Relaxed crystal structures

Sc4SnSb3 (Pm-3m), relaxed in r2SCAN+rVV10:
{"group": "Pm-3m", "cell": {"a": 5.863}, "sites": [["Sn", "1a", 0, 0, 0], ["Sb", "3c", 0, 0.5, 0.5], ["Sc", "1b", 0.5, 0.5, 0.5], ["Sc", "3d", 0.5, 0, 0]]}

ScZrSb2 (P4/mmm), relaxed in r2SCAN+rVV10:
{"group": "P4/mmm", "cell": {"a": 4.128, "c": 5.829}, "sites": [["Sc", "1a", 0, 0, 0], ["Zr", "1d", 0.5, 0.5, 0.5], ["Sb", "1c", 0.5, 0.5, 0], ["Sb", "1b", 0, 0, 0.5]]}

ScPd2Sb (Fm-3m), relaxed in r2SCAN+rVV10:
{"group": "Fm-3m", "cell": {"a": 6.54}, "sites": [["Sc", "4a", 0, 0, 0], ["Sb", "4b", 0.5, 0.5, 0.5], ["Pd", "8c", 0.25, 0.25, 0.25]]}

Sc8Sb7Te (Fm-3m), relaxed in r2SCAN+rVV10:
{"group": "Fm-3m", "cell": {"a": 11.717}, "sites": [["Te", "4a", 0, 0, 0], ["Sb", "4b", 0.5, 0.5, 0.5], ["Sb", "24d", 0, 0.25, 0.25], ["Sc", "24e", 0.2531, 0, 0], ["Sc", "8c", 0.25, 0.25, 0.25]]}

LuScSb2 (R-3m), relaxed in r2SCAN:
{"group": "R-3m", "cell": {"a": 4.229, "c": 20.708}, "sites": [["Sc", "3a", 0, 0, 0], ["Lu", "3b", 0, 0, 0.5], ["Sb", "6c", 0, 0, 0.2529]]}
